Relaxed structures from a DFT study of one N2 molecule in organosilicate glass (SiCOH) with one methyl group to each Si (modelled as Si22C22O33H66)

They can include metastable forms, forms that only their symmetry keeps from distorting, and reference structures, such as a clean host or a free molecule. Many lattices were held, and may come from another functional. Learned potentials proposed many of the starting structures, and made any amorphous part.

A cell of the film (22 C, 66 H, 33 O and 22 Si atoms), relaxed in r2SCAN+rVV10:
143
Lattice="11.0894 -0.0019 -0.0105 -0.0254 12.0279 0.3979 -0.02 0.3939 12.4046" pbc="T T T"
Si 4.736 3.513 0.149
C 5.84 2.04 0.18
H 1.007 1.741 0.278
O 1.332 7.088 0.312
C 0.813 2.81 0.404
O 5.572 4.836 0.617
H 10.859 2.918 0.698
O 6.166 7.36 0.974
Si 6.364 8.989 1.084
H 6.214 1.855 1.192
O 3.502 3.311 1.191
O 3.69 6.575 1.263
H 3.982 9.502 1.407
Si 5.238 6.15 1.525
Si 1.959 3.485 1.671
Si 2.112 6.574 1.651
H 9.401 4.21 1.85
H 8.932 2.5 1.872
H 10.061 7.131 1.908
O 7.743 9.256 1.927
O 1.645 5.055 1.993
C 4.9 9.718 1.966
H 4.992 10.805 2.06
H 10.617 12.061 2.119
H 7.72 3.753 2.162
H 8.525 6.312 2.215
H 0.871 10.921 2.216
C 8.764 3.474 2.348
H 0.976 0.423 2.718
C 9.284 6.962 2.658
H 2.032 8.718 2.845
C 0.287 11.643 2.799
H 7.447 12.047 2.869
H 4.786 9.304 2.975
O 1.799 2.682 3.075
C 1.801 7.677 3.089
Si 8.539 8.562 3.164
C 5.486 5.79 3.315
H 6.094 0.565 3.449
H 0.768 7.64 3.443
H 9.733 6.431 3.5
H 4.863 4.936 3.607
H 6.521 5.553 3.578
O 9.715 9.55 3.651
H 5.186 6.648 3.926
H 2.452 7.39 3.924
C 6.973 11.979 3.855
H 6.669 10.937 3.995
Si 9.112 3.371 4.156
Si 10.562 10.811 4.214
O 10.708 3.286 4.437
O 7.457 8.352 4.372
Si 1.184 2.905 4.57
Si 8.148 0.485 4.792
O 8.348 2.091 4.777
O 8.533 4.685 4.916
H 2.094 5.17 4.904
H 4.37 1.478 4.995
O 9.577 11.818 5.017
H 3.804 11.878 4.963
O 0.577 10.247 5.273
C 3.999 0.532 5.407
O 1.326 1.488 5.354
C 2.135 4.221 5.449
H 3.188 3.931 5.536
H 10.352 7.357 5.582
H 0.08 5.795 5.731
Si 7.335 8.177 5.984
H 4.895 8.062 6.14
C 10.411 6.437 6.173
H 5.464 9.744 6.227
Si 2.433 0.802 6.336
Si 8.793 5.55 6.267
O 7.564 6.618 6.399
H 1.74 7.867 6.353
H 4.769 12.143 6.43
H 1.76 4.381 6.465
C 5.672 8.717 6.547
O 8.521 9.076 6.642
O 7.484 12.117 6.63
Si 0.937 10.133 6.855
C 1.927 8.604 7.139
H 2.997 8.832 7.146
H 10.756 6.705 7.175
O 1.801 11.435 7.304
O 8.753 4.54 7.539
O 2.718 1.785 7.606
H 5.6 8.68 7.64
O 10.665 10.126 7.737
H 3.238 6.06 7.915
Si 9.19 9.554 8.033
O 8.997 1.208 8.112
H 4.6 4.939 8.052
H 1.665 8.148 8.098
Si 7.772 12.181 8.226
H 5.843 1.553 8.29
C 3.969 5.636 8.613
C 6.249 0.625 8.707
O 8.269 10.7 8.711
O 0.386 1.771 8.798
Si 1.963 2.054 9.027
H 4.606 6.451 8.969
O 9.246 8.307 9.049
H 5.455 11.879 9.004
Si 8.879 4.618 9.163
Si 9.949 1.724 9.325
O 2.145 3.619 9.425
O 9.933 5.806 9.527
H 6.826 5.892 9.574
O 9.481 3.226 9.73
H 6.521 4.155 9.655
H 3.313 8.629 9.689
H 6.424 0.781 9.776
C 7.237 4.938 9.923
Si 3.1 4.795 10.003
Si 9.959 7.318 10.118
C 2.688 0.928 10.296
O 0.431 7.769 10.258
H 3.765 1.101 10.381
H 2.511 11.917 10.381
C 9.809 0.617 10.794
O 2.177 5.849 10.832
C 3.109 8.564 10.761
H 10.096 11.624 10.942
O 4.149 4.118 11.046
H 7.295 4.979 11.015
Si 1.74 7.389 11.139
H 2.861 9.57 11.117
H 8.78 0.568 11.165
H 7.372 9.715 11.241
H 5.634 10.057 11.218
H 2.242 1.058 11.286
H 4.024 8.243 11.269
H 10.438 0.976 11.614
H 8.017 7.243 11.628
C 9.096 7.387 11.73
H 0.911 3.698 11.839
C 6.547 10.143 11.817
H 6.684 2.579 11.926
H 6.756 11.212 11.942
H 9.263 8.341 12.241
H 5.282 1.539 12.255
H 9.476 6.592 12.379

A cell of the film with one added N2 (22 C, 66 H, 2 N, 33 O and 22 Si atoms), relaxed in r2SCAN+rVV10:
145
Lattice="11.7805 -0.0868 0.4694 -0.0951 12.0112 -0.5051 0.4679 -0.5009 11.1745" pbc="T T T"
O 1.019 5.588 0.169
O 10.817 7.197 0.17
O 0.883 10.704 0.27
C 10.535 0.245 0.582
H 11 1.235 0.58
H 7.86 9.476 0.587
Si 2.47 10.788 0.639
H 9.974 3.432 0.713
Si 2.527 5.677 0.796
H 2.725 1.208 0.865
H 9.278 5.027 1.01
H 5.516 8.875 0.982
C 8.709 8.948 1.031
O 2.812 7.232 1.144
H 7.205 11.72 1.066
O 7.048 2.725 1.173
H 4.204 0.524 1.513
C 9.551 4.08 1.489
H 10.207 0.034 1.605
C 3.113 0.478 1.582
H 8.31 8.092 1.585
H 9.185 9.627 1.742
H 5.661 7.341 1.846
C 5.27 8.363 1.918
O 2.754 9.768 1.873
H 0.813 1.638 2.115
H 2.58 3.557 2.073
C 6.755 11.857 2.054
H 10.354 4.294 2.196
Si 3.438 8.318 2.194
Si 8.092 3.287 2.304
C 2.736 4.618 2.29
H 6.016 0.543 2.438
H 6.358 10.899 2.399
H 2.819 0.781 2.59
H 3.77 4.724 2.641
H 5.801 8.865 2.733
C 0.17 2.129 2.848
H 0.423 3.193 2.872
H 6.865 5.348 2.915
H 10.915 1.954 2.981
H 11.248 9.142 2.989
H 2.068 4.905 3.108
O 8.602 1.993 3.177
C 7.148 4.42 3.426
O 9.232 11.585 3.438
Si 8.057 0.57 3.735
H 6.229 3.925 3.76
H 9.781 8.533 3.778
C 3.024 7.848 3.936
C 10.676 9.145 3.923
H 1.944 7.732 4.077
H 3.4 11.17 4.118
N 11.137 5.749 4.185
H 3.502 6.9 4.204
H 7.719 4.684 4.322
H 4.671 0.466 4.446
Si 0.296 1.395 4.521
Si 10.28 10.859 4.456
O 11.658 11.717 4.484
H 3.38 8.604 4.644
N 10.147 5.851 4.682
H 11.286 8.666 4.696
H 7.519 8.815 4.909
H 4.021 4.809 5.052
C 4.075 -0.091 5.175
O 7.329 0.802 5.174
O 1.777 1.588 5.15
H 6.697 10.331 5.309
H 4.669 11.404 5.345
H 0.907 4.624 5.397
H 1.375 9.829 5.38
C 7.172 9.443 5.739
H 5.505 5.476 5.756
O 10.967 2.04 5.918
C 4.543 5.01 5.992
O 9.615 10.876 5.953
Si 2.946 1.012 6.121
H 6.41 8.879 6.284
O 6.266 2.866 6.436
C 1.194 4.88 6.421
H 1.772 5.808 6.384
H 7.665 6.585 6.418
C 1.061 9.651 6.413
Si 7.207 1.566 6.585
H 3.948 5.726 6.564
H 1.199 8.589 6.634
O 3.694 2.325 6.71
H 1.846 4.079 6.781
Si 8.595 9.939 6.814
Si 4.832 3.456 6.937
H 11.769 9.775 6.946
O 8.64 2.022 7.133
H 8.288 5.15 7.237
Si 10.222 2.295 7.332
O 9.436 8.653 7.322
O 2.286 0.203 7.37
C 7.991 6.191 7.387
Si 1.981 10.754 7.558
O 6.51 0.561 7.656
O 10.368 3.879 7.663
O 10.84 6.464 7.675
H 5.235 7.803 7.804
O 3.444 10.122 7.916
Si 11.499 4.999 7.965
Si 9.414 7.184 8.021
H 7.135 6.206 8.067
O 8.093 10.783 8.12
H 10.765 0.212 8.505
O 4.877 3.783 8.527
H 1.422 7.649 8.547
C 10.887 1.281 8.703
C 5.354 8.172 8.827
H 11.951 1.472 8.878
H 7.576 3.754 8.89
H 2.747 6.516 8.896
O 1.167 11.006 8.941
Si 6.983 -0.208 9.011
H 6.426 8.251 9.038
Si 4.527 9.802 9.087
O 5.63 10.999 9.1
H 2.028 2.924 9.225
C 1.927 7.092 9.342
H 2.881 1.392 9.453
O 11.896 4.857 9.544
H 4.941 7.412 9.499
H 10.344 1.514 9.624
O 9.352 7.379 9.637
C 2.735 2.392 9.87
C 7.885 3.704 9.937
Si 4.315 3.329 9.988
H 8.977 3.656 9.96
H 2.364 7.813 10.038
O 7.508 0.852 10.111
Si 0.739 5.964 10.19
O 11.247 9.112 10.31
H 7.582 4.646 10.412
O 3.798 9.783 10.53
O 5.461 2.429 10.716
Si 12.084 10.454 10.704
H 2.252 2.295 10.849
Si 7.085 2.283 10.789
O 4.076 4.704 10.838
Si 10.299 7.905 10.859
H 10.121 -0.224 11.11

A cell of the film with one added N2 (22 C, 66 H, 2 N, 33 O and 22 Si atoms), relaxed in r2SCAN+rVV10:
145
Lattice="11.7805 -0.0868 0.4694 -0.0951 12.0112 -0.5051 0.4679 -0.5009 11.1745" pbc="T T T"
O 1.112 5.651 0.076
O 0.807 10.998 0.214
H 10.694 1.316 0.448
C 10.313 0.291 0.477
Si 2.651 5.619 0.629
N 6.195 6.36 0.633
Si 2.365 10.797 0.63
H 7.892 9.372 0.697
O 3.133 7.123 1.008
H 7.354 11.738 1.029
C 8.798 8.899 1.09
H 3.294 1.097 1.159
O 7.324 2.731 1.225
H 10.316 3.669 1.231
H 9.365 5.152 1.341
H 9.989 0.082 1.501
H 8.491 8.025 1.675
O 2.393 9.565 1.687
H 2.653 3.439 1.802
H 5.449 9.021 1.834
H 9.278 9.611 1.764
C 3.223 0.28 1.883
C 9.671 4.255 1.893
H 0.777 1.388 1.976
C 2.828 4.484 2.073
H 4.246 0.009 2.161
Si 3.142 8.219 2.223
H 6.148 0.595 2.332
H 6.421 10.933 2.314
H 3.858 4.551 2.445
C 6.951 -0.129 2.497
Si 8.187 3.321 2.483
H 0.483 3.027 2.592
C 0.178 1.98 2.67
H 10.284 4.588 2.738
C 4.891 8.621 2.687
H 2.721 0.642 2.781
H 10.914 1.829 2.832
H 2.152 4.731 2.896
H 6.855 5.325 3.018
H 5.422 7.731 3.046
H 11.323 9.083 3.088
O 8.65 2.007 3.353
H 1.224 7.181 3.396
O 9.293 11.538 3.406
C 7.096 4.388 3.53
H 4.915 9.366 3.489
C 2.225 7.532 3.671
Si 8.112 0.527 3.755
H 6.159 3.874 3.763
H 9.815 8.509 3.825
C 10.713 9.11 3.998
H 2.775 6.687 4.099
H 3.441 11.146 4.298
Si 0.309 1.397 4.401
H 7.581 4.625 4.484
H 2.11 8.279 4.459
Si 10.31 10.84 4.474
H 4.732 0.42 4.572
H 11.281 8.632 4.801
H 7.551 8.94 4.808
O 11.768 -0.288 5.024
O 1.812 1.636 4.967
H 4.163 4.986 5.081
O 7.358 0.617 5.199
H 0.746 4.999 5.176
C 4.084 -0.061 5.31
H 1.273 9.972 5.37
H 6.585 10.292 5.402
H 4.622 11.503 5.577
C 7.172 9.424 5.717
O 11.017 2.132 5.767
O 9.596 10.894 5.949
H 5.571 5.592 5.973
Si 2.884 1.111 6.07
C 4.609 5.081 6.076
O 6.178 2.753 6.175
C 1.155 5.035 6.192
H 6.505 8.715 6.214
H 1.77 4.142 6.337
H 1.796 5.918 6.258
H 7.784 6.495 6.377
C 1.071 9.718 6.414
Si 7.221 1.566 6.497
H 1.415 8.697 6.598
O 3.594 2.448 6.657
H 3.953 5.708 6.686
Si 8.574 9.95 6.8
O 8.639 2.195 6.897
Si 4.867 3.435 6.856
H 11.766 9.639 7.023
Si 10.231 2.369 7.164
O 2.087 0.374 7.281
O 9.431 8.681 7.32
H 8.242 5.152 7.428
C 8 6.218 7.415
Si 1.873 10.944 7.525
O 10.434 3.928 7.567
H 4.938 8.063 7.605
O 6.604 0.695 7.721
O 10.845 6.52 7.667
Si 11.551 5.061 7.86
O 3.376 10.461 7.927
H 7.091 6.371 8.004
Si 9.421 7.221 8.031
O 8.054 10.774 8.11
H 10.873 0.229 8.168
O 5.128 3.598 8.448
C 10.805 1.265 8.508
H 1.444 7.78 8.526
C 5.197 8.364 8.625
H 6.287 8.41 8.709
H 2.789 6.644 8.784
H 11.791 1.563 8.879
H 8.049 3.603 8.9
O 1 11.166 8.869
Si 7.022 -0.151 9.045
Si 4.45 9.996 9.054
O 5.612 11.138 9.126
H 2.353 2.406 9.181
H 10.102 1.292 9.344
C 1.976 7.188 9.277
H 4.851 7.581 9.305
O 12.035 4.89 9.414
H 3.449 1.068 9.542
O 9.363 7.427 9.644
C 3.128 2.06 9.872
Si 4.548 3.229 9.922
H 9.405 3.372 10.009
C 8.331 3.575 9.955
H 2.422 7.874 10.001
Si 0.82 6.003 10.086
O 7.632 0.824 10.178
O 11.263 9.156 10.327
H 8.173 4.574 10.365
O 3.719 9.905 10.496
O 4.096 4.641 10.593
Si 11.971 10.588 10.653
Si 7.36 2.298 10.847
O 5.76 2.59 10.794
H 2.665 1.955 10.86
Si 10.343 7.918 10.853
H 9.91 -0.272 10.992
N 6.642 6.717 11.101
O 11.344 6.691 11.25

A cell of the film with one added N2 (22 C, 66 H, 2 N, 33 O and 22 Si atoms), relaxed in r2SCAN+rVV10:
145
Lattice="11.7805 -0.0868 0.4694 -0.0951 12.0112 -0.5051 0.4679 -0.5009 11.1745" pbc="T T T"
O 0.984 5.601 0.164
O 10.786 7.215 0.17
O 0.864 10.705 0.272
C 10.526 0.263 0.582
H 10.997 1.25 0.578
H 7.837 9.504 0.589
Si 2.454 10.795 0.628
H 9.938 3.447 0.708
H 2.694 1.213 0.825
Si 2.489 5.702 0.797
H 9.238 5.04 1.011
H 5.497 8.819 0.972
C 8.682 8.969 1.033
O 2.758 7.259 1.148
H 7.151 11.732 1.069
O 7.013 2.726 1.164
C 3.096 0.492 1.543
H 4.185 0.544 1.459
C 9.511 4.091 1.486
H 10.194 0.056 1.605
H 8.277 8.113 1.582
H 9.162 9.642 1.747
H 5.609 7.305 1.876
C 5.24 8.337 1.921
O 2.751 9.795 1.875
H 0.81 1.659 2.126
H 2.555 3.583 2.073
H 10.313 4.303 2.197
Si 3.408 8.332 2.198
Si 8.055 3.289 2.296
C 2.704 4.644 2.291
H 6.323 10.902 2.408
H 5.967 0.543 2.457
C 6.806 -0.149 2.567
H 2.814 0.804 2.552
H 3.739 4.756 2.641
H 5.782 8.847 2.724
C 0.156 2.147 2.849
H 0.404 3.212 2.878
H 6.81 5.336 2.912
H 10.906 1.969 2.969
H 11.24 9.158 2.987
H 2.035 4.927 3.108
O 8.575 1.994 3.161
C 7.102 4.41 3.422
O 9.195 11.589 3.433
Si 8.023 0.578 3.732
H 6.187 3.905 3.753
H 9.765 8.545 3.758
C 2.982 7.871 3.938
C 10.656 9.158 3.915
H 1.9 7.767 4.074
H 3.364 11.215 4.093
N 11.075 5.79 4.174
H 3.449 6.92 4.212
H 7.669 4.679 4.319
H 4.624 0.522 4.426
Si 10.248 10.869 4.449
Si 0.255 1.414 4.525
H 3.34 8.626 4.648
N 10.078 5.891 4.656
H 11.258 8.68 4.694
H 7.483 8.809 4.907
O 11.715 -0.275 4.988
H 3.985 4.825 5.049
C 4.039 -0.048 5.153
O 7.302 0.825 5.172
O 1.72 1.608 5.189
H 6.673 10.34 5.28
H 4.644 11.443 5.309
H 0.868 4.663 5.393
H 1.338 9.851 5.375
H 5.473 5.494 5.743
C 7.135 9.452 5.725
O 10.904 2.061 5.896
O 9.58 10.88 5.946
C 4.512 5.031 5.986
Si 2.916 1.035 6.129
H 6.362 8.904 6.271
O 6.234 2.886 6.44
C 1.154 4.898 6.423
H 1.738 5.823 6.403
H 7.597 6.612 6.447
C 1.014 9.683 6.406
Si 7.169 1.581 6.586
H 3.92 5.75 6.555
H 1.119 8.617 6.628
O 3.661 2.352 6.714
H 1.801 4.087 6.769
Si 8.554 9.948 6.804
Si 4.801 3.481 6.938
H 11.729 9.84 6.935
O 8.6 2.025 7.152
H 8.259 5.166 7.216
Si 10.183 2.306 7.324
O 9.392 8.662 7.32
O 2.297 0.208 7.387
C 7.95 6.199 7.398
O 6.459 0.572 7.646
Si 1.961 10.756 7.557
O 10.329 3.89 7.659
O 10.798 6.475 7.676
H 5.238 7.797 7.799
O 3.41 10.088 7.904
Si 11.458 5.01 7.966
Si 9.373 7.197 8.025
H 7.109 6.183 8.095
O 8.05 10.797 8.106
H 10.745 0.221 8.484
O 4.845 3.817 8.527
H 1.382 7.656 8.537
C 10.876 1.29 8.68
H 11.944 1.477 8.832
C 5.338 8.165 8.825
H 7.552 3.764 8.886
H 2.704 6.517 8.876
O 1.156 11.012 8.945
Si 6.935 -0.199 8.998
H 6.407 8.249 9.053
Si 4.497 9.789 9.076
O 5.585 11 9.081
H 1.99 2.972 9.229
C 1.89 7.097 9.329
H 2.838 1.434 9.439
O 11.85 4.868 9.546
H 4.918 7.402 9.489
H 10.355 1.525 9.613
O 9.32 7.398 9.64
C 2.698 2.43 9.866
C 7.857 3.709 9.933
Si 4.281 3.361 9.987
H 8.949 3.656 9.96
H 2.335 7.816 10.021
O 7.456 0.858 10.102
Si 0.702 5.976 10.186
O 11.22 9.129 10.31
H 7.557 4.652 10.41
O 3.772 9.77 10.521
O 5.424 2.454 10.712
Si 12.067 10.463 10.706
H 2.217 2.327 10.846
Si 7.046 2.292 10.781
O 4.045 4.734 10.842
Si 10.27 7.924 10.86
H 10.112 -0.204 11.108

A cell of the film with one added N2 (22 C, 66 H, 2 N, 33 O and 22 Si atoms), relaxed in r2SCAN+rVV10:
145
Lattice="11.7805 -0.0868 0.4694 -0.0951 12.0112 -0.5051 0.4679 -0.5009 11.1745" pbc="T T T"
O 1.113 5.581 -0.154
O 0.829 10.773 0.285
C 10.416 0.178 0.536
H 10.872 1.17 0.575
Si 2.469 5.674 0.738
Si 2.407 10.82 0.689
H 10.305 3.26 0.763
H 5.435 9.055 0.797
H 7.873 9.15 0.773
H 9.592 4.87 0.911
O 2.805 7.229 1.034
H 2.92 1.251 1.112
C 8.791 8.648 1.094
H 7.344 11.617 1.122
O 7.257 2.798 1.228
H 10.042 -0.057 1.539
C 9.856 3.965 1.471
H 5.672 7.448 1.494
H 8.499 7.737 1.628
C 5.259 8.445 1.689
C 3.118 0.428 1.802
H 9.302 9.31 1.796
H 4.207 0.331 1.874
O 2.662 9.718 1.855
H 0.806 1.437 2.115
Si 3.453 8.306 2.081
H 2.183 3.703 2.205
H 10.632 4.257 2.184
H 6.161 0.613 2.297
Si 8.355 3.312 2.333
C 2.171 4.788 2.321
H 6.326 10.993 2.44
H 5.827 8.881 2.518
C 6.921 -0.128 2.555
H 1.187 5.081 2.703
H 2.745 0.693 2.794
C 0.133 1.924 2.821
H 0.31 3 2.79
N 4.868 3.432 2.827
H 7.139 5.41 2.868
H 10.888 1.665 2.964
H 2.907 5.052 3.083
H 11.196 9.03 3.156
O 8.691 2.002 3.261
C 7.682 4.647 3.438
O 9.236 11.564 3.499
N 4.764 2.622 3.582
Si 8.089 0.585 3.779
C 3.185 7.805 3.844
H 8.524 5.142 3.938
H 9.693 8.482 3.927
H 2.131 7.588 4.046
H 3.775 6.923 4.111
C 10.6 9.075 4.075
H 7.021 4.266 4.222
H 3.378 11.085 4.272
Si 0.297 1.305 4.532
H 3.494 8.617 4.513
Si 10.251 10.823 4.541
O 11.662 11.628 4.575
H 4.748 0.297 4.67
H 0.362 5.015 4.868
H 11.179 8.604 4.876
H 7.428 8.928 4.911
O 1.793 1.543 5.114
O 7.304 0.826 5.19
H 4.069 4.891 5.238
C 4.052 -0.194 5.353
H 1.318 9.898 5.362
H 6.605 10.425 5.373
H 4.538 11.28 5.605
H 1.54 4.129 5.844
C 0.931 5.038 5.803
H 1.6 5.903 5.764
C 7.089 9.525 5.766
O 10.982 1.992 5.913
O 9.559 10.926 6.021
Si 2.899 0.986 6.173
C 4.409 5.024 6.268
H 5.314 5.64 6.253
H 7.682 6.513 6.306
H 6.336 8.938 6.3
C 1.173 9.564 6.394
O 6.189 2.87 6.459
H 1.596 8.559 6.484
Si 7.188 1.607 6.597
O 3.622 2.302 6.785
H 3.631 5.57 6.809
Si 8.525 9.974 6.844
H 11.875 9.404 7.043
O 8.624 2.116 7.08
Si 4.771 3.407 7.067
Si 10.213 2.335 7.295
H 8.215 5.125 7.262
C 7.944 6.183 7.318
O 9.357 8.661 7.28
O 2.134 0.224 7.392
O 10.381 3.929 7.556
O 10.789 6.522 7.603
Si 1.944 10.758 7.569
O 6.558 0.613 7.719
Si 11.525 5.069 7.669
H 7.055 6.275 7.949
H 5.154 7.907 7.869
Si 9.348 7.191 7.965
O 3.453 10.27 7.962
O 8.056 10.767 8.19
H 10.712 0.289 8.543
H 1.432 7.867 8.466
C 10.834 1.363 8.717
O 4.896 3.621 8.672
O 0.458 4.978 8.654
H 2.846 6.837 8.773
H 11.896 1.553 8.901
H 7.586 3.765 8.929
C 5.352 8.305 8.868
O 1.07 10.936 8.922
H 6.437 8.395 8.994
Si 7.014 -0.151 9.082
Si 4.519 9.935 9.142
C 1.957 7.288 9.23
O 5.623 11.132 9.195
H 2.135 2.69 9.366
H 10.276 1.621 9.622
O 9.261 7.396 9.576
H 4.998 7.565 9.593
H 3.02 1.194 9.688
Si 0.849 5.975 9.885
C 7.918 3.745 9.97
H 9.012 3.745 9.971
H 2.291 7.971 10.014
C 2.831 2.206 10.059
O 7.636 0.881 10.16
Si 4.387 3.187 10.159
H 7.583 4.68 10.438
O 11.219 9.035 10.366
O 3.759 9.9 10.566
Si 12.011 10.415 10.708
Si 10.284 7.774 10.791
O 5.583 2.344 10.87
Si 7.212 2.301 10.867
H 10.036 -0.29 11.02
H 2.32 2.132 11.025
O 4.161 4.546 11.036
O 11.277 6.503 11.026

A cell of the film with one added N2 (22 C, 66 H, 2 N, 33 O and 22 Si atoms), relaxed in r2SCAN+rVV10:
145
Lattice="11.7805 -0.0868 0.4694 -0.0951 12.0112 -0.5051 0.4679 -0.5009 11.1745" pbc="T T T"
O 1.095 5.641 0.181
O 10.886 7.242 0.186
O 0.932 10.745 0.288
C 10.583 0.285 0.601
H 11.044 1.277 0.596
H 7.917 9.512 0.599
H 10.03 3.471 0.732
Si 2.518 10.822 0.662
Si 2.607 5.718 0.801
H 2.801 1.242 0.896
H 9.337 5.067 1.035
C 8.761 8.976 1.045
O 2.919 7.268 1.146
H 7.28 11.766 1.067
O 7.107 2.757 1.186
H 5.62 8.866 1.161
C 9.607 4.117 1.51
H 10.257 0.074 1.624
C 3.166 0.506 1.62
H 4.258 0.541 1.573
H 8.354 8.115 1.586
H 9.234 9.645 1.766
O 2.79 9.796 1.892
H 0.851 1.649 2.121
H 2.65 3.592 2.066
H 5.721 7.402 2.148
C 5.306 8.416 2.109
H 10.409 4.326 2.22
Si 3.461 8.348 2.248
Si 8.145 3.323 2.32
C 2.806 4.651 2.291
H 6.081 0.575 2.435
H 6.429 10.93 2.388
C 6.917 -0.119 2.558
H 2.855 0.811 2.622
H 3.839 4.752 2.65
C 0.226 2.154 2.859
H 0.498 3.213 2.877
H 6.891 5.37 2.905
H 5.755 8.988 2.928
H 10.965 1.996 3.005
H 11.314 9.17 3.02
H 2.133 4.934 3.106
O 8.655 2.033 3.198
C 7.193 4.457 3.433
O 9.29 11.621 3.449
Si 8.113 0.603 3.746
H 6.284 3.954 3.782
H 9.833 8.567 3.787
C 10.726 9.177 3.946
H 1.856 7.741 4.034
C 2.943 7.851 3.953
N 11.219 5.789 4.214
H 3.4 6.895 4.228
H 3.465 11.176 4.155
H 7.766 4.747 4.319
H 4.742 0.466 4.471
Si 0.358 1.425 4.534
Si 10.329 10.891 4.473
N 10.212 5.846 4.683
H 3.266 8.591 4.693
H 11.322 8.697 4.729
H 7.573 8.833 4.927
O 11.802 -0.261 5.015
O 1.847 1.606 5.148
H 4.094 4.84 5.052
C 4.14 -0.079 5.204
O 7.381 0.822 5.185
H 6.744 10.346 5.325
H 0.966 4.636 5.419
H 1.39 9.887 5.401
H 4.728 11.423 5.385
H 5.565 5.515 5.777
C 7.223 9.46 5.756
O 11.047 2.088 5.937
C 4.604 5.041 6
O 9.656 10.908 5.967
Si 3.009 1.037 6.132
H 6.463 8.893 6.301
O 6.327 2.897 6.437
C 1.252 4.907 6.439
H 1.825 5.838 6.389
H 7.732 6.611 6.429
C 1.098 9.695 6.438
Si 7.268 1.597 6.592
H 3.997 5.749 6.567
H 1.246 8.632 6.644
O 3.755 2.354 6.713
H 1.91 4.114 6.808
Si 8.643 9.965 6.829
Si 4.894 3.485 6.941
H 11.807 9.812 6.992
O 8.705 2.057 7.126
Si 10.284 2.329 7.344
H 8.344 5.179 7.262
O 9.493 8.684 7.339
O 2.339 0.242 7.385
C 8.05 6.223 7.402
Si 2.03 10.795 7.578
O 6.574 0.6 7.672
O 10.427 3.91 7.691
O 10.898 6.495 7.688
H 5.264 7.831 7.832
O 3.49 10.158 7.936
Si 11.559 5.031 7.984
Si 9.473 7.215 8.037
H 7.19 6.247 8.076
O 8.14 10.806 8.137
H 10.83 0.237 8.5
O 4.942 3.808 8.531
H 1.481 7.683 8.545
C 10.937 1.304 8.714
C 5.406 8.215 8.847
H 11.995 1.506 8.91
H 7.645 3.777 8.9
H 2.813 6.564 8.907
Si 7.037 -0.174 9.026
H 6.483 8.303 9.03
O 1.219 11.053 8.961
Si 4.576 9.844 9.107
O 5.677 11.044 9.113
H 2.086 2.962 9.242
C 1.989 7.138 9.347
H 2.936 1.427 9.461
H 5.015 7.463 9.54
H 10.374 1.519 9.627
O 11.96 4.899 9.563
O 9.415 7.408 9.653
C 2.796 2.425 9.881
C 7.946 3.733 9.949
Si 4.379 3.358 9.993
H 9.039 3.691 9.98
H 2.419 7.869 10.036
O 7.572 0.881 10.126
Si 0.806 6.01 10.203
O 11.297 9.156 10.325
H 7.635 4.676 10.417
O 3.851 9.827 10.552
O 5.522 2.456 10.724
Si 12.134 10.497 10.722
Si 7.146 2.313 10.802
O 4.145 4.737 10.838
H 2.319 2.328 10.863
Si 10.358 7.942 10.874
H 10.167 -0.189 11.13
